Relaxed structures from a DFT study of one Ti atom on free-standing monolayer h-BN with a 21.8° tilt boundary of pentagons and heptagons, with B-B bonds

They can include metastable forms and reference structures, such as a clean host or a free molecule. Learned potentials proposed many of the starting structures, and made any amorphous part.

A slab (B48N48Ti, net moment 2 μB), relaxed in r2SCAN+rVV10:
97
Lattice="13.252 0 0 0 19.331 0 0 0 14" pbc="T T F"
N 3.402 9.665 5.104
N 10.029 9.666 5.085
B 4.264 8.558 5.24
B 10.892 8.559 5.21
B 4.265 10.772 5.227
B 10.892 10.771 5.227
N 12.265 8.95 5.265
N 5.637 8.951 5.281
N 5.638 10.38 5.274
N 12.265 10.379 5.276
N 10.399 7.27 5.434
B 2.008 9.665 5.367
B 8.634 9.665 5.35
N 3.771 7.271 5.482
B 0.029 7.983 5.508
B 6.654 7.982 5.505
N 1.438 8.305 5.53
N 8.065 8.303 5.501
N 1.44 11.027 5.519
N 8.066 11.025 5.516
B 0.03 11.346 5.512
B 6.656 11.347 5.507
N 3.775 12.062 5.456
N 10.4 12.058 5.47
B 2.346 7.145 5.634
B 8.973 7.143 5.586
B 2.349 12.187 5.61
B 8.975 12.184 5.619
B 11.374 6.263 5.717
N 6.159 6.607 5.708
N 12.787 6.606 5.701
N 6.163 12.723 5.706
N 12.788 12.721 5.715
B 4.75 13.071 5.736
B 4.746 6.261 5.756
B 11.376 13.064 5.753
B 7.09 5.532 5.943
N 1.877 5.813 5.93
N 8.502 5.808 5.869
N 1.88 13.521 5.895
N 8.506 13.517 5.912
N 10.891 4.948 6.033
B 0.466 5.536 5.972
B 0.469 13.795 5.961
B 7.094 13.795 5.963
B 9.455 4.742 6.102
N 4.265 4.948 6.093
N 4.27 14.386 6.06
N 10.894 14.377 6.088
B 2.834 14.589 6.132
N 6.622 4.193 6.241
B 2.829 4.747 6.18
B 9.459 14.58 6.161
B 5.217 3.883 6.325
B 11.839 3.889 6.288
N 13.248 4.194 6.27
N -0.001 15.134 6.258
N 6.627 15.136 6.257
B 5.221 15.45 6.309
B 11.846 15.436 6.333
B 7.556 3.139 6.519
N 8.975 3.434 6.457
N 2.357 15.897 6.485
N 8.981 15.887 6.524
B 0.937 16.189 6.537
N 4.757 2.547 6.634
N 11.367 2.553 6.564
B 0.931 3.151 6.598
N 2.351 3.443 6.554
B 7.56 16.186 6.558
N 4.76 16.788 6.608
N 11.379 16.772 6.645
B 9.946 2.416 6.749
B 5.668 1.403 6.807
B 12.277 1.436 6.806
N 7.078 1.788 6.827
B 3.332 2.413 6.827
B 3.331 16.922 6.774
B 9.953 16.907 6.819
N 0.451 17.538 6.84
B 5.67 17.928 6.805
B 12.296 17.898 6.824
N 5.128 0 6.947
N 0.437 1.795 6.911
N 7.079 17.539 6.853
N 11.748 19.325 6.986
B 3.688 0 7.185
B 1.458 0.821 7.249
B 8.069 0.83 7.166
N 9.471 1.178 7.223
N 2.855 18.159 7.227
B 1.451 18.504 7.19
B 8.069 18.501 7.187
B 10.29 19.329 7.201
N 2.865 1.173 7.273
N 9.47 18.151 7.263
Ti 13.026 0.488 8.915

A slab (B48N48Ti, net moment 2 μB), relaxed in r2SCAN+rVV10:
97
Lattice="13.252 0 0 0 19.331 0 0 0 14" pbc="T T F"
N 3.401 9.667 5.066
N 10.029 9.667 5.066
B 4.264 8.56 5.201
B 10.892 8.56 5.201
N 5.637 8.953 5.243
N 5.638 10.382 5.237
B 4.264 10.774 5.191
B 10.892 10.773 5.203
N 12.265 8.952 5.254
B 2.008 9.667 5.338
B 8.635 9.667 5.328
N 12.265 10.381 5.256
N 3.772 7.274 5.444
N 10.399 7.273 5.439
N 3.773 12.062 5.425
N 10.4 12.061 5.44
B 0.03 7.986 5.495
B 6.655 7.986 5.482
N 1.439 8.308 5.503
N 8.065 8.307 5.488
N 1.44 11.027 5.497
N 8.065 11.028 5.483
B 0.03 11.347 5.494
B 6.655 11.349 5.471
B 2.348 7.149 5.602
B 8.974 7.148 5.59
B 2.348 12.187 5.586
B 8.974 12.185 5.584
B 4.747 6.267 5.727
B 11.374 6.268 5.732
N 6.16 6.612 5.688
N 12.787 6.613 5.701
N 6.161 12.726 5.666
N 12.787 12.721 5.702
B 4.748 13.071 5.702
B 11.375 13.065 5.733
B 7.091 5.54 5.941
N 1.878 5.818 5.899
N 8.503 5.817 5.884
N 1.879 13.52 5.878
N 8.504 13.52 5.867
B 7.091 13.798 5.916
B 0.466 5.542 5.961
B 0.468 13.792 5.952
N 4.268 14.385 6.03
B 2.831 4.753 6.143
B 9.456 4.754 6.134
N 4.266 4.954 6.062
N 10.893 4.956 6.069
N 10.893 14.379 6.069
B 2.834 14.586 6.111
B 9.455 14.582 6.114
N 6.622 4.201 6.238
N 6.622 15.14 6.207
B 5.217 3.891 6.305
B 11.844 3.896 6.327
N 13.249 4.205 6.267
N -0.001 15.131 6.258
B 5.217 15.45 6.273
B 11.849 15.429 6.335
N 8.97 15.893 6.446
B 7.555 3.148 6.53
N 2.353 3.448 6.507
N 8.976 3.448 6.491
N 2.358 15.893 6.465
B 0.94 16.19 6.524
B 7.551 16.193 6.499
N 4.753 2.554 6.608
N 11.379 2.559 6.634
B 0.932 3.152 6.559
N 4.757 16.788 6.577
N 11.378 16.774 6.655
B 3.331 16.918 6.75
B 5.662 1.412 6.788
B 12.294 1.425 6.822
N 7.07 1.797 6.823
B 3.327 2.423 6.786
B 9.949 2.428 6.784
B 9.939 16.902 6.758
N 0.467 17.54 6.815
N 7.072 17.544 6.812
B 5.662 17.93 6.773
B 12.312 17.926 6.846
N 5.117 0.004 6.916
N 0.449 1.801 6.86
N 11.743 0.011 6.95
B 3.679 0.004 7.149
B 8.062 0.833 7.148
B 1.455 18.503 7.147
B 10.298 0.022 7.171
B 1.447 0.832 7.169
N 2.846 1.179 7.223
N 9.458 1.183 7.209
N 2.852 18.158 7.196
N 9.468 18.157 7.208
B 8.056 18.508 7.151
Ti 11.061 17.611 8.934

A slab (B48N48Ti, net moment 2 μB), relaxed in r2SCAN+rVV10:
97
Lattice="13.252 0 0 0 19.331 0 0 0 14" pbc="T T F"
N 3.404 9.673 5.104
N 10.03 9.671 5.084
B 4.267 8.565 5.22
B 10.894 8.566 5.218
B 4.266 10.779 5.246
B 10.894 10.778 5.218
N 5.64 8.957 5.269
N 12.267 8.957 5.27
B 8.636 9.671 5.35
N 5.639 10.386 5.285
N 12.267 10.387 5.27
N 3.776 7.274 5.441
B 2.01 9.671 5.366
N 10.402 7.277 5.451
B 0.032 7.989 5.501
B 6.658 7.988 5.497
N 1.442 8.309 5.511
N 8.068 8.31 5.507
N 1.44 11.031 5.536
N 8.067 11.032 5.51
B 0.031 11.353 5.518
B 6.656 11.353 5.515
N 3.773 12.064 5.495
N 10.401 12.065 5.451
B 2.351 7.148 5.595
B 8.977 7.151 5.602
B 2.349 12.19 5.647
B 8.975 12.192 5.603
B 4.752 6.264 5.717
B 11.378 6.27 5.732
N 6.165 6.611 5.689
N 12.79 6.613 5.697
N 6.16 12.727 5.724
N 12.789 12.728 5.719
B 11.376 13.071 5.738
B 4.748 13.073 5.773
B 0.471 5.539 5.94
B 7.096 5.539 5.943
N 1.882 5.813 5.875
N 8.508 5.817 5.891
N 1.879 13.521 5.948
N 8.504 13.526 5.89
N 4.272 4.948 6.039
B 0.468 13.798 5.991
B 7.092 13.801 5.963
B 2.837 4.745 6.11
B 9.461 4.753 6.138
N 10.896 4.957 6.064
N 4.267 14.385 6.112
N 10.893 14.385 6.058
B 9.457 14.591 6.126
N 0.001 4.199 6.236
N 6.629 4.198 6.237
B 2.831 14.587 6.198
B 5.223 3.885 6.29
B 11.848 3.897 6.311
N 6.624 15.141 6.261
N 13.25 15.139 6.291
B 11.841 15.444 6.309
B 5.219 15.451 6.342
B 0.939 3.145 6.518
B 7.562 3.148 6.539
N 2.358 3.437 6.463
N 8.983 3.447 6.502
N 8.977 15.899 6.48
B 7.558 16.196 6.538
N 4.762 2.547 6.591
N 11.381 2.563 6.627
N 2.353 15.892 6.572
B 0.933 16.183 6.615
N 4.759 16.788 6.646
N 11.369 16.781 6.582
B 5.671 1.408 6.795
B 12.297 1.437 6.813
N 0.453 1.797 6.825
N 7.081 1.797 6.84
B 3.333 2.413 6.756
B 9.955 2.429 6.801
B 3.334 16.922 6.84
B 9.948 16.919 6.767
N 7.08 17.548 6.839
B 5.67 17.932 6.814
B 12.279 17.9 6.816
N 5.13 0.006 6.944
N 0.44 17.541 6.922
N 11.75 0.012 6.986
B 3.69 0.006 7.182
B 10.292 0.009 7.201
B 1.453 0.833 7.18
B 8.071 0.837 7.179
N 2.857 1.178 7.214
N 9.473 18.159 7.233
B 8.071 18.508 7.172
N 9.472 1.187 7.253
N 2.867 18.165 7.28
B 1.46 18.517 7.252
Ti 13.027 18.868 8.916

A slab (B48N48Ti), relaxed in r2SCAN+rVV10:
97
Lattice="13.252 0 0 0 19.331 0 0 0 14" pbc="T T F"
N 3.4 9.665 5.918
N 10.025 9.665 5.911
Ti 0.367 -0.001 5.981
B 4.262 8.558 6.047
B 10.888 8.559 6.041
B 4.262 10.773 6.046
B 10.888 10.772 6.04
N 5.635 8.951 6.098
N 12.262 8.951 6.089
N 5.635 10.38 6.097
N 12.262 10.38 6.089
B 2.005 9.665 6.173
B 8.63 9.665 6.174
N 3.77 7.268 6.272
N 10.396 7.271 6.276
B 0.027 7.982 6.318
B 6.652 7.983 6.326
N 1.437 8.302 6.326
N 8.062 8.305 6.333
N 1.437 11.029 6.325
N 8.062 11.026 6.332
B 0.027 11.349 6.317
B 6.652 11.349 6.324
N 3.77 12.063 6.27
N 10.396 12.06 6.275
B 2.345 7.14 6.415
B 8.97 7.146 6.429
B 2.345 12.191 6.414
B 8.97 12.185 6.428
B 4.745 6.258 6.547
N 6.157 6.606 6.521
N 12.785 6.605 6.515
N 6.157 12.725 6.519
N 12.785 12.726 6.514
B 4.745 13.074 6.545
B 11.371 6.264 6.554
B 11.371 13.067 6.553
N 1.876 5.802 6.69
N 8.501 5.813 6.721
N 1.876 13.529 6.688
N 8.5 13.518 6.719
B 0.465 13.802 6.749
B 0.465 5.529 6.751
B 7.088 5.534 6.773
B 7.088 13.797 6.771
B 2.829 4.734 6.928
N 4.264 4.94 6.866
N 10.89 4.952 6.891
N 4.264 14.391 6.863
N 10.89 14.379 6.89
B 2.829 14.598 6.925
N 13.248 4.184 7.041
B 9.453 4.75 6.967
B 9.453 14.581 6.966
N 13.248 15.147 7.04
B 5.214 3.878 7.117
B 11.839 3.89 7.131
N 6.62 4.194 7.065
N 6.619 15.138 7.063
B 11.839 15.441 7.13
B 5.214 15.454 7.115
B 0.935 3.132 7.313
N 2.351 3.422 7.278
N 8.973 3.445 7.331
N 2.351 15.909 7.276
N 8.973 15.886 7.329
B 0.934 16.199 7.312
N 4.754 2.541 7.424
B 7.553 3.143 7.365
B 7.553 16.188 7.363
N 4.753 16.79 7.422
N 11.369 2.562 7.458
N 11.369 16.769 7.458
B 5.664 1.403 7.624
B 12.27 1.422 7.62
N 0.446 1.769 7.618
B 3.328 2.402 7.597
B 9.944 2.425 7.62
B 3.328 16.929 7.596
B 9.944 16.906 7.62
N 0.445 17.562 7.618
B 5.664 17.928 7.623
B 12.269 17.909 7.62
N 7.072 1.792 7.662
N 7.072 17.539 7.661
N 5.123 0 7.772
N 11.736 0 7.774
B 3.685 0 8.027
B 10.285 0 7.993
B 1.452 0.817 8.043
B 8.064 0.829 7.987
N 9.464 1.177 8.049
N 9.464 18.154 8.049
B 1.452 18.514 8.043
B 8.064 18.502 7.986
N 2.857 1.177 8.089
N 2.857 18.154 8.089

A slab (B48N48Ti, net moment 2 μB), relaxed in r2SCAN+rVV10:
97
Lattice="13.252 0 0 0 19.331 0 0 0 14" pbc="T T F"
Ti 12.824 16.994 5.681
N 3.401 9.663 6.136
N 10.026 9.662 6.135
B 4.264 8.556 6.266
B 10.89 8.556 6.27
N 5.637 8.948 6.317
N 12.263 8.948 6.318
N 5.637 10.377 6.323
N 12.263 10.377 6.319
B 4.264 10.769 6.274
B 10.889 10.767 6.271
B 2.008 9.662 6.402
B 8.633 9.661 6.406
N 3.772 7.268 6.503
N 10.398 7.269 6.514
N 3.773 12.056 6.519
N 10.397 12.053 6.519
B 0.028 7.982 6.558
B 6.654 7.981 6.557
N 1.438 8.303 6.563
N 8.064 8.303 6.569
N 1.438 11.023 6.565
N 8.064 11.021 6.571
B 0.029 11.342 6.556
B 6.654 11.342 6.563
B 2.347 7.143 6.659
B 8.973 7.144 6.669
B 2.348 12.18 6.669
B 8.971 12.179 6.672
B 4.747 6.261 6.789
B 11.373 6.264 6.805
N 6.16 6.607 6.76
N 12.786 6.609 6.767
N 6.16 12.716 6.771
N 12.786 12.719 6.763
B 4.749 13.061 6.809
B 11.37 13.056 6.81
B 0.465 5.537 7.021
B 7.091 5.536 7.02
N 1.877 5.812 6.954
N 8.503 5.814 6.968
N 1.879 13.513 6.97
N 8.501 13.511 6.967
B 0.469 13.783 7.011
B 7.09 13.789 7.023
N 4.266 4.947 7.122
B 2.831 4.746 7.194
B 9.456 4.751 7.222
N 10.891 4.955 7.151
N 4.27 14.371 7.157
N 10.885 14.362 7.162
B 2.838 14.57 7.24
B 9.451 14.575 7.209
N 6.622 4.197 7.319
N 13.248 4.201 7.328
N 6.624 15.13 7.321
N 13.249 15.136 7.31
B 5.217 3.885 7.371
B 11.842 3.894 7.403
B 5.22 15.437 7.398
B 11.829 15.427 7.385
N 8.977 15.892 7.541
B 0.931 3.145 7.609
B 7.555 3.146 7.619
N 2.352 3.44 7.553
N 8.976 3.447 7.588
N 2.365 15.868 7.631
B 0.952 16.177 7.64
B 7.555 16.189 7.594
N 4.754 2.547 7.672
N 11.377 2.562 7.722
N 4.758 16.774 7.708
N 11.381 16.786 7.657
B 3.326 2.417 7.834
B 9.942 16.92 7.82
B 5.664 1.407 7.864
B 12.286 1.421 7.897
N 0.446 1.796 7.911
N 7.071 1.794 7.912
B 9.949 2.427 7.884
B 3.335 16.903 7.887
N 0.449 17.531 7.93
N 7.075 17.541 7.89
B 5.665 17.923 7.87
B 12.286 17.957 7.859
N 5.117 -0.002 7.999
N 11.736 0.021 8.043
B 3.677 0 8.223
B 1.444 0.831 8.215
B 8.066 0.832 8.238
B 1.453 18.505 8.229
B 8.068 18.504 8.215
B 10.297 0.011 8.252
N 2.843 1.174 8.27
N 9.463 1.182 8.319
N 2.846 18.154 8.295
N 9.468 18.158 8.271

A slab (B48N48Ti, net moment 2 μB), relaxed in r2SCAN+rVV10:
97
Lattice="13.252 0 0 0 19.331 0 0 0 14" pbc="T T F"
N 3.399 9.667 5.917
N 10.025 9.667 5.909
B 4.262 8.559 6.042
B 10.888 8.56 6.036
B 4.262 10.773 6.049
B 10.888 10.772 6.041
Ti 0.367 19.328 5.982
N 5.634 8.952 6.093
N 12.261 8.951 6.086
N 5.634 10.38 6.098
N 12.261 10.381 6.089
B 2.005 9.666 6.171
B 8.63 9.666 6.173
N 3.77 7.268 6.263
N 10.396 7.271 6.268
B 0.027 7.982 6.312
B 6.651 7.982 6.319
N 1.436 8.302 6.32
N 8.061 8.305 6.328
N 1.436 11.029 6.328
N 8.061 11.026 6.334
B 0.027 11.35 6.32
B 6.651 11.349 6.328
N 3.77 12.063 6.277
N 10.396 12.06 6.279
B 2.345 7.14 6.407
B 8.97 7.146 6.421
B 2.345 12.191 6.42
B 8.97 12.185 6.432
B 4.745 6.257 6.537
B 11.371 6.263 6.545
N 6.157 6.606 6.511
N 12.784 6.605 6.506
N 6.157 12.724 6.526
N 12.784 12.726 6.519
B 4.745 13.073 6.553
B 11.371 13.067 6.559
B 0.464 5.529 6.741
N 1.875 5.801 6.68
N 8.5 5.813 6.71
N 1.875 13.529 6.697
N 8.5 13.518 6.725
B 7.088 5.534 6.762
B 0.464 13.802 6.757
B 7.088 13.796 6.778
B 2.829 4.733 6.917
N 4.263 4.939 6.854
N 10.889 4.951 6.88
N 4.263 14.39 6.873
N 10.89 14.379 6.896
B 2.829 14.597 6.934
N 13.247 4.184 7.031
B 9.453 4.749 6.956
B 9.453 14.581 6.972
N 13.247 15.146 7.047
B 5.214 3.877 7.107
B 11.838 3.89 7.122
N 6.619 4.193 7.055
N 6.619 15.137 7.071
B 11.838 15.441 7.136
B 5.214 15.453 7.123
B 0.934 3.132 7.305
N 2.35 3.421 7.267
N 8.973 3.445 7.32
N 2.35 15.909 7.284
N 8.973 15.886 7.335
B 0.934 16.198 7.319
N 4.753 2.541 7.416
B 7.552 3.143 7.355
B 7.552 16.187 7.369
N 4.753 16.79 7.429
N 11.369 2.562 7.451
N 11.369 16.769 7.463
B 5.664 1.403 7.618
B 12.269 1.423 7.616
N 0.445 1.769 7.613
B 3.328 2.403 7.589
B 9.943 2.425 7.613
B 3.328 16.929 7.602
B 9.943 16.907 7.625
N 0.445 17.562 7.622
B 5.664 17.929 7.626
B 12.269 17.909 7.623
N 7.072 1.792 7.656
N 7.072 17.539 7.665
N 5.123 0.001 7.771
N 11.736 0.001 7.774
B 3.685 0.001 8.025
B 10.285 0.001 7.993
B 1.452 0.818 8.039
B 8.063 0.831 7.984
N 9.463 1.178 8.045
B 1.452 18.515 8.043
B 8.063 18.502 7.988
N 2.856 1.179 8.084
N 2.856 18.155 8.091
N 9.463 18.155 8.052

A slab (B48N48Ti), relaxed in r2SCAN+rVV10:
97
Lattice="13.252 0 0 0 19.331 0 0 0 14" pbc="T T F"
N 10.025 9.636 5.034
N 3.403 9.645 5.095
B 10.885 10.749 5.143
B 4.272 8.541 5.248
B 10.894 8.54 5.232
N 12.262 10.364 5.217
B 4.26 10.756 5.216
N 5.645 8.935 5.287
N 12.268 8.935 5.274
B 8.636 9.645 5.342
N 5.634 10.364 5.267
B 2.013 9.652 5.382
N 10.385 12.035 5.377
N 3.788 7.26 5.531
N 1.434 11.007 5.532
N 8.058 11.006 5.479
B 0.023 11.326 5.498
B 6.648 11.335 5.485
N 3.761 12.044 5.453
N 10.408 7.27 5.561
B 0.037 7.992 5.597
B 6.665 7.976 5.569
N 1.449 8.304 5.59
N 8.074 8.293 5.577
B 2.339 12.167 5.632
B 8.961 12.167 5.554
B 8.986 7.141 5.742
B 2.365 7.153 5.73
N 6.143 12.711 5.68
N 12.775 12.692 5.722
B 11.357 13.022 5.728
B 4.731 13.058 5.729
N 6.181 6.605 5.816
B 4.769 6.265 5.854
N 12.801 6.641 5.913
N 8.481 13.496 5.861
B 7.069 13.786 5.924
B 11.385 6.307 5.959
N 1.866 13.491 5.961
B 0.453 13.751 6.045
B 7.112 5.545 6.14
N 1.904 5.85 6.133
N 8.523 5.826 6.129
N 10.865 14.307 6.12
N 4.245 14.372 6.074
N 4.298 4.966 6.243
B 9.431 14.543 6.158
B 2.813 14.564 6.2
N 6.593 15.129 6.219
B 0.491 5.608 6.28
B 5.187 15.445 6.305
B 2.869 4.794 6.395
N 10.904 5.043 6.432
N 13.232 15.061 6.441
B 5.246 3.897 6.5
N 6.653 4.204 6.453
B 9.474 4.786 6.488
B 11.813 15.322 6.489
N 8.94 15.844 6.535
B 7.526 16.176 6.527
N 2.333 15.861 6.606
N 4.72 16.786 6.62
N 4.781 2.558 6.803
B 7.586 3.16 6.803
N 0.03 4.335 6.788
B 0.914 16.118 6.764
B 3.291 16.923 6.814
N 7.049 17.537 6.812
B 5.642 17.924 6.804
B 5.692 1.404 6.937
N 2.405 3.521 6.864
N 9.004 3.477 6.9
B 11.858 4.073 6.884
N 11.325 16.595 6.906
B 9.903 16.826 6.941
N 5.115 0 6.989
N 7.109 1.791 7.026
B 3.36 2.446 7.041
B 1 3.31 7.107
B 3.67 0.007 7.219
N 0.419 17.434 7.199
N 2.808 18.185 7.221
B 8.045 18.485 7.19
B 8.113 0.817 7.321
B 9.976 2.486 7.347
B 12.219 17.663 7.272
N 9.41 18.089 7.337
N 2.871 1.183 7.425
B 1.397 18.495 7.389
N 11.379 2.845 7.45
B 1.461 0.903 7.59
N 9.518 1.145 7.565
N 0.522 2.035 7.637
B 10.285 19.21 7.588
N 11.687 18.931 7.715
B 12.359 1.987 8.021
Ti 13.001 0.266 8.966

A slab (B48N48Ti), relaxed in r2SCAN+rVV10:
97
Lattice="13.252 0 0 0 19.331 0 0 0 14" pbc="T T F"
N 3.401 9.655 5.83
N 10.029 9.658 5.826
B 4.263 8.546 5.942
B 10.891 8.55 5.946
N 5.636 8.939 5.992
N 12.264 8.941 5.998
N 5.638 10.367 6.009
N 12.266 10.371 6.003
B 4.265 10.76 5.967
B 10.893 10.763 5.955
N 3.77 7.254 6.148
B 2.006 9.653 6.08
B 8.633 9.656 6.076
Ti 1.941 18.987 6.105
N 10.397 7.259 6.157
B 0.028 7.966 6.208
B 6.653 7.968 6.206
N 1.438 8.288 6.217
N 8.063 8.292 6.217
N 1.44 11.018 6.238
N 8.067 11.018 6.233
B 0.031 11.342 6.226
B 6.656 11.337 6.233
N 3.775 12.049 6.2
N 10.403 12.054 6.177
B 2.344 7.124 6.292
B 8.971 7.131 6.301
B 2.349 12.178 6.336
B 8.977 12.179 6.324
B 4.744 6.239 6.405
B 11.372 6.244 6.417
N 6.157 6.588 6.382
N 12.785 6.586 6.384
N 6.163 12.712 6.434
N 12.792 12.724 6.409
B 11.379 13.067 6.438
B 4.751 13.059 6.472
B 0.462 5.502 6.607
B 7.088 5.514 6.622
N 1.874 5.783 6.551
N 8.499 5.794 6.569
N 1.88 13.516 6.608
N 8.508 13.514 6.604
B 0.471 13.803 6.645
N 4.262 4.915 6.702
N 10.889 4.928 6.727
B 7.095 13.787 6.673
N 10.901 14.387 6.747
B 2.825 4.712 6.77
B 9.453 4.727 6.803
N 4.269 14.375 6.794
B 9.464 14.582 6.832
B 5.212 3.852 6.943
N 6.617 4.17 6.903
N 13.246 4.155 6.88
B 2.834 14.579 6.858
N 0.006 15.157 6.907
B 11.838 3.861 6.961
N 6.627 15.127 6.969
B 5.221 15.438 7.035
B 11.85 15.457 6.975
N 2.345 3.396 7.1
N 4.747 2.506 7.222
B 0.921 3.089 7.17
B 7.554 3.121 7.202
N 8.973 3.421 7.157
N 2.354 15.887 7.212
N 8.987 15.888 7.19
B 0.939 16.212 7.206
B 7.566 16.179 7.25
B 3.317 2.367 7.345
N 11.37 2.53 7.274
N 4.757 16.777 7.337
N 11.388 16.794 7.278
B 5.67 1.377 7.455
B 12.28 1.395 7.483
N 0.435 1.751 7.519
N 7.073 1.773 7.512
B 9.947 2.402 7.457
B 3.329 16.913 7.494
B 9.96 16.914 7.474
N 0.471 17.591 7.469
B 5.679 17.91 7.511
B 12.29 17.941 7.458
N 7.084 17.526 7.55
N 5.14 19.309 7.622
N 11.729 19.326 7.626
N 2.826 1.11 7.769
B 3.697 19.299 7.827
B 8.068 0.819 7.864
N 9.464 1.17 7.926
N 9.473 18.145 7.938
B 8.074 18.49 7.878
B 10.296 19.325 7.873
B 1.405 0.785 8.033
N 2.841 18.144 7.996
B 1.403 18.519 8.174

A slab (B48N48Ti), relaxed in r2SCAN+rVV10:
97
Lattice="13.252 0 0 0 19.331 0 0 0 14" pbc="T T F"
Ti 2.438 0.009 5.924
N 3.398 9.674 5.924
N 10.024 9.674 5.919
B 4.261 8.567 6.058
B 10.887 8.567 6.053
N 5.634 8.959 6.106
N 12.26 8.959 6.102
N 5.634 10.388 6.104
N 12.26 10.388 6.103
B 4.261 10.78 6.056
B 10.887 10.78 6.054
B 2.004 9.674 6.193
B 8.631 9.673 6.189
N 3.769 7.28 6.3
N 10.395 7.28 6.295
B 0.025 7.993 6.345
B 6.651 7.993 6.345
B 0.025 11.354 6.345
B 6.651 11.354 6.344
N 3.769 12.067 6.297
N 10.395 12.067 6.297
N 1.435 8.314 6.355
N 8.061 8.314 6.351
N 1.435 11.033 6.354
N 8.061 11.033 6.352
B 2.344 7.156 6.455
B 8.97 7.156 6.451
B 2.344 12.191 6.453
B 8.97 12.191 6.452
B 4.744 6.274 6.586
B 11.37 6.274 6.586
N 6.157 6.62 6.552
N 12.782 6.62 6.552
N 6.157 12.728 6.551
N 12.782 12.727 6.552
B 4.745 13.074 6.583
B 11.37 13.073 6.586
B 0.461 5.549 6.812
B 7.09 5.55 6.81
N 1.873 5.825 6.753
N 8.501 5.825 6.75
N 1.874 13.522 6.751
N 8.501 13.522 6.75
B 0.461 13.798 6.811
B 7.089 13.797 6.809
N 4.264 4.961 6.922
N 10.888 4.963 6.925
N 4.264 14.387 6.918
N 10.888 14.384 6.924
B 2.827 4.761 6.995
B 9.454 4.761 6.998
B 2.827 14.587 6.99
B 9.454 14.586 6.997
N 6.622 4.212 7.115
N 13.243 4.213 7.118
N 6.622 15.136 7.112
N 13.243 15.135 7.116
B 5.218 3.902 7.174
B 11.837 3.9 7.177
B 5.218 15.445 7.171
B 11.837 15.447 7.175
N 2.347 3.454 7.35
N 2.347 15.894 7.345
B 0.92 3.158 7.411
B 7.557 3.159 7.404
N 8.975 3.455 7.361
N 8.975 15.892 7.358
B 0.92 16.19 7.406
B 7.557 16.189 7.403
N 4.758 2.562 7.476
N 11.371 2.564 7.48
N 4.758 16.786 7.473
N 11.371 16.784 7.478
B 3.328 2.432 7.601
B 9.946 2.43 7.646
B 3.328 16.916 7.596
B 9.946 16.917 7.643
B 5.674 1.423 7.664
B 12.279 1.423 7.673
N 0.429 1.816 7.718
N 7.076 1.807 7.701
N 0.429 17.532 7.715
N 7.076 17.541 7.701
B 5.673 17.924 7.663
B 12.279 17.925 7.671
N 5.137 0.008 7.805
N 11.736 0.008 7.803
B 3.7 0.009 8.014
B 10.297 0.008 8.025
B 1.418 0.823 8.004
B 8.069 0.839 8.02
N 2.843 1.171 8.001
N 2.843 18.177 7.995
B 1.418 18.524 8.002
B 8.069 18.508 8.019
N 9.465 1.185 8.081
N 9.465 18.162 8.079
